Relaxed surfaces of Ce2ThO6 (Immm)

Miller indices refer to the conventional cell with roughly a = 3.9 Å, b = 5.5 Å, c = 11.6 Å. A slab's termination, or an adsorbate's site, needn't be the most stable one. Unless it was free, the lattice is the bulk crystal's, which may come from another functional.

A (110) slab (6 Ce, 18 O and 3 Th atoms), relaxed in r2SCAN:
27
Lattice="6.7252 0 0 -3.3559 5.828 0 0 0 23.5721" pbc="T T F"
O 5.558 1.975 7.883
O 2.232 3.861 7.883
O -1.062 5.802 7.883
Th 3.364 5.819 8.616
Ce 3.379 1.946 8.655
Ce 0 3.9 8.655
O 1.126 1.948 9.412
O 4.475 0.001 9.458
O -2.232 3.879 9.458
O 3.389 1.947 10.979
O -0.004 3.908 10.979
O 3.36 5.812 10.972
Ce 4.478 0.008 11.786
Th 1.125 1.946 11.786
Ce -2.228 3.885 11.786
O 5.587 1.946 12.593
O 2.259 3.908 12.6
O -1.102 5.813 12.593
O 4.482 0.013 14.114
O -2.225 3.891 14.114
O 1.124 1.944 14.16
Ce 5.596 1.946 14.917
Ce -1.106 5.821 14.917
Th 2.255 3.901 14.956
O 0.018 0.031 15.689
O 3.418 1.917 15.689
O -0.044 3.918 15.689

A (110) slab with CO added as an adsorbate (1 C, 6 Ce, 19 O and 3 Th atoms), relaxed in r2SCAN with the first 15 atoms held:
29
Lattice="6.7252 0 0 -3.3559 5.828 0 0 0 23.5721" pbc="T T F"
O 5.558 1.975 6.633
O 2.232 3.861 6.633
O -1.062 5.802 6.633
Ce 3.379 1.946 7.405
Ce 0 3.9 7.405
Th 3.364 5.819 7.366
O 4.475 0.001 8.208
O 1.126 1.948 8.162
O -2.232 3.879 8.208
O 3.389 1.947 9.729
O -0.004 3.908 9.729
O 3.36 5.812 9.722
Ce 4.478 0.008 10.536
Th 1.125 1.946 10.536
Ce -2.228 3.885 10.536
O 5.586 1.947 11.346
O 2.26 3.909 11.34
O -1.1 5.813 11.346
O 4.486 0.011 12.869
O 1.124 1.944 12.916
O -2.229 3.893 12.87
Ce 5.595 1.948 13.664
Th 2.254 3.899 13.725
Ce -1.103 5.82 13.663
O 3.428 1.906 14.449
O 0.025 0.043 14.459
O -0.058 3.922 14.45
C 2.392 4.136 16.669
O 2.53 4.377 17.759

A (110) slab with CO added as an adsorbate (1 C, 6 Ce, 19 O and 3 Th atoms), relaxed in r2SCAN with the first 15 atoms held:
29
Lattice="6.7252 0 0 -3.3559 5.828 0 0 0 23.5721" pbc="T T F"
O 5.558 1.975 6.633
O 2.232 3.861 6.633
O -1.062 5.802 6.633
Ce 3.379 1.946 7.405
Ce 0 3.9 7.405
Th 3.364 5.819 7.366
O 4.475 0.001 8.208
O 1.126 1.948 8.162
O -2.232 3.879 8.208
O 3.389 1.947 9.729
O -0.004 3.908 9.729
O 3.36 5.812 9.722
Ce 4.478 0.008 10.536
Th 1.125 1.946 10.536
Ce -2.228 3.885 10.536
O 5.584 1.944 11.332
O -1.102 5.814 11.348
O 2.261 3.908 11.351
O 4.489 0.02 12.87
O 1.107 1.948 12.914
O -2.217 3.878 12.87
Ce 5.595 1.943 13.683
Th 2.256 3.901 13.703
Ce -1.107 5.822 13.666
O 0.036 0.011 14.447
O 3.391 1.914 14.445
O -0.032 3.942 14.459
C -1.027 2.13 16.548
O -0.943 2.333 17.653

A (110) slab with CO added as an adsorbate (1 C, 6 Ce, 19 O and 3 Th atoms), relaxed in r2SCAN with the first 15 atoms held:
29
Lattice="6.7252 0 0 -3.3559 5.828 0 0 0 23.5721" pbc="T T F"
O 5.558 1.975 6.633
O 2.232 3.861 6.633
O -1.062 5.802 6.633
Ce 3.379 1.946 7.405
Ce 0 3.9 7.405
Th 3.364 5.819 7.366
O 4.475 0.001 8.208
O 1.126 1.948 8.162
O -2.232 3.879 8.208
O 3.389 1.947 9.729
O -0.004 3.908 9.729
O 3.36 5.812 9.722
Ce 4.478 0.008 10.536
Th 1.125 1.946 10.536
Ce -2.228 3.885 10.536
O 5.575 1.824 11.446
O 2.188 0.095 11.457
O 2.353 3.883 11.452
O 1.032 2.123 13.136
O -2.039 3.87 13.106
O 1.028 5.627 13.17
Ce 2.147 0.185 13.694
Ce 5.496 1.736 13.695
Th 2.482 3.879 13.717
O 3.387 1.947 14.636
O -3.325 5.806 14.62
O -1.102 3.751 16.075
C -2.118 3.771 16.655
O 3.628 3.802 17.266

A (110) slab (6 Ce, 18 O and 3 Th atoms), relaxed in HSE06+D4 with the first 15 atoms held:
27
Lattice="6.7252 0 0 -3.3559 5.828 0 0 0 23.5721" pbc="T T F"
O 5.558 1.975 6.633
O 2.232 3.861 6.633
O -1.062 5.802 6.633
Ce 3.379 1.946 7.405
Ce 0 3.9 7.405
Th 3.364 5.819 7.366
O 4.475 0.001 8.208
O 1.126 1.948 8.162
O -2.232 3.879 8.208
O 3.389 1.947 9.729
O -0.004 3.908 9.729
O 3.36 5.812 9.722
Ce 4.478 0.008 10.536
Th 1.125 1.946 10.536
Ce -2.228 3.885 10.536
O 5.584 1.945 11.331
O 2.261 3.911 11.319
O -1.1 5.809 11.331
O 4.488 0.011 12.792
O -2.23 3.894 12.792
O 1.125 1.947 12.875
Ce 5.584 1.938 13.592
Th 2.258 3.906 13.634
Ce -1.107 5.807 13.592
O 0.018 0.031 14.343
O 3.458 1.914 14.34
O -0.067 3.952 14.34

A (110) slab with CO added as an adsorbate (1 C, 6 Ce, 19 O and 3 Th atoms), relaxed in HSE06+D4 with the first 15 atoms held:
29
Lattice="6.7252 0 0 -3.3559 5.828 0 0 0 23.5721" pbc="T T F"
O 5.558 1.975 6.633
O 2.232 3.861 6.633
O -1.062 5.802 6.633
Ce 3.379 1.946 7.405
Ce 0 3.9 7.405
Th 3.364 5.819 7.366
O 4.475 0.001 8.208
O 1.126 1.948 8.162
O -2.232 3.879 8.208
O 3.389 1.947 9.729
O -0.004 3.908 9.729
O 3.36 5.812 9.722
Ce 4.478 0.008 10.536
Th 1.125 1.946 10.536
Ce -2.228 3.885 10.536
O 5.584 1.946 11.335
O 2.262 3.912 11.309
O -1.1 5.811 11.335
O 4.489 0.007 12.796
O -2.234 3.893 12.796
O 1.128 1.951 12.88
Ce 5.585 1.941 13.59
Th 2.258 3.906 13.645
Ce -1.105 5.809 13.59
O 3.465 1.901 14.35
O -0.082 3.951 14.35
O 0.025 0.043 14.357
C 2.352 4.068 16.625
O 2.456 4.249 17.725

A (110) slab with CO added as an adsorbate (1 C, 6 Ce, 19 O and 3 Th atoms), relaxed in HSE06+D4 with the first 15 atoms held:
29
Lattice="6.7252 0 0 -3.3559 5.828 0 0 0 23.5721" pbc="T T F"
O 5.558 1.975 6.633
O 2.232 3.861 6.633
O -1.062 5.802 6.633
Ce 3.379 1.946 7.405
Ce 0 3.9 7.405
Th 3.364 5.819 7.366
O 4.475 0.001 8.208
O 1.126 1.948 8.162
O -2.232 3.879 8.208
O 3.389 1.947 9.729
O -0.004 3.908 9.729
O 3.36 5.812 9.722
Ce 4.478 0.008 10.536
Th 1.125 1.946 10.536
Ce -2.228 3.885 10.536
O 5.581 1.944 11.316
O 2.263 3.91 11.321
O -1.101 5.812 11.34
O 4.501 0.025 12.797
O -2.22 3.873 12.799
O 1.1 1.962 12.88
Ce 5.579 1.94 13.595
Th 2.257 3.908 13.633
Ce -1.108 5.814 13.598
O 0.042 0.003 14.349
O 3.422 1.909 14.341
O -0.053 3.992 14.359
C -0.997 2.135 16.463
O -0.912 2.317 17.566

A (110) slab (8 Ce, 24 O and 4 Th atoms), relaxed in r2SCAN:
36
Lattice="6.7252 0 0 -3.3559 5.828 0 0 0 26.747" pbc="T T F"
O 5.559 1.975 7.884
O 2.234 3.864 7.881
O -1.062 5.803 7.884
Th 3.365 5.821 8.615
Ce 3.38 1.948 8.657
Ce 0.002 3.901 8.657
O 1.129 1.953 9.413
O 4.476 0 9.461
O -2.233 3.879 9.461
O 3.39 1.942 10.976
O -0.009 3.906 10.976
O 3.364 5.819 10.969
Ce 4.477 0.012 11.784
Th 1.123 1.943 11.785
Ce -2.224 3.886 11.784
O 5.581 1.947 12.582
O 2.263 3.914 12.56
O -1.097 5.808 12.582
O 4.473 0.03 14.165
O 1.112 1.924 14.187
O -2.206 3.891 14.165
Ce 5.599 1.953 14.963
Th 2.252 3.896 14.962
Ce -1.102 5.827 14.963
O 0.011 0.019 15.778
O 3.384 1.932 15.771
O -0.014 3.897 15.771
O 2.255 0.01 17.286
O -1.117 1.96 17.286
O 2.246 3.885 17.334
Th 0.01 0.018 18.132
Ce 3.374 1.937 18.09
Ce -0.005 3.89 18.09
O 4.437 0.036 18.863
O 1.142 1.975 18.866
O -2.183 3.863 18.863

A (013) slab (8 Ce, 24 O and 4 Th atoms), relaxed in r2SCAN:
36
Lattice="3.8901 0 0 1.9451 10.0903 0 0 0 26.7452" pbc="T T F"
O 1.945 3.302 7.875
O 3.89 6.788 7.881
O 1.945 10.086 7.911
Th 3.89 4.484 8.628
Ce 1.945 7.877 8.639
Ce 1.945 1.109 8.669
O 1.945 5.615 9.436
O 3.89 8.993 9.431
O 3.89 2.221 9.472
O 1.945 1.15 10.987
O 3.89 4.49 10.973
O 1.945 7.828 10.967
Ce 3.89 2.256 11.769
Ce 1.945 5.606 11.784
Th 3.89 8.97 11.801
O 1.945 3.391 12.535
O 3.89 0.019 12.603
O 3.89 6.697 12.586
O 3.89 2.236 14.142
O 1.945 5.649 14.159
O 3.89 8.954 14.21
Th 1.945 3.376 14.944
Ce 0 -0.001 14.976
Ce 3.89 6.739 14.962
O 1.945 1.105 15.758
O 3.89 4.517 15.778
O 1.945 7.856 15.772
O 3.89 0.034 17.274
O 1.945 3.353 17.314
O 3.89 6.731 17.309
Ce 1.945 1.146 18.076
Ce 3.89 4.468 18.106
Th 1.945 7.862 18.117
O 3.89 2.259 18.834
O 1.945 5.558 18.864
O 3.89 9.044 18.87

A (015) slab (10 Ce, 30 O and 5 Th atoms), relaxed in r2SCAN with the first 17 atoms held:
45
Lattice="3.8901 0 0 1.9451 14.9183 0 0 0 26.6788" pbc="T T F"
O 1.945 8.829 11.344
O 3.89 14.667 11.682
Th 3.89 10.117 11.89
O 3.89 5.567 12.098
O 1.945 11.405 12.436
Ce 1.945 6.825 12.617
O 1.945 2.301 12.764
O 3.89 8.072 13.16
Ce 3.89 3.549 13.307
O 1.945 13.887 13.488
O 1.945 4.807 13.826
Th 1.945 0.257 14.034
O 3.89 10.626 14.243
O 3.89 1.545 14.58
Ce 1.945 11.883 14.762
O 1.945 7.36 14.908
O 3.89 13.131 15.305
O 1.945 10.155 7.836
O 3.89 7.093 8.54
Ce 3.89 11.461 8.466
O 1.945 12.637 8.795
Ce 1.945 8.291 9.049
O 1.945 3.738 9.264
O 3.89 9.601 9.59
Th 3.89 5.038 9.778
O 3.89 0.606 10.013
O 1.945 6.309 10.322
Ce 1.945 1.796 10.517
O 3.89 12.16 10.573
O 3.89 3.058 11.069
Ce 1.945 13.48 11.058
Ce 3.89 8.554 15.547
O 3.89 4.004 15.591
O 1.945 9.879 16.032
Th 1.945 5.288 16.147
O 1.945 0.774 16.344
O 3.89 6.526 16.645
Ce 3.89 2.026 16.865
O 1.945 12.442 17.01
O 1.945 3.245 17.394
Ce 3.89 13.747 17.563
O 3.89 9.335 17.841
O 3.89 0.052 18.067
Th 1.945 10.55 18.207
O 3.89 11.891 18.825
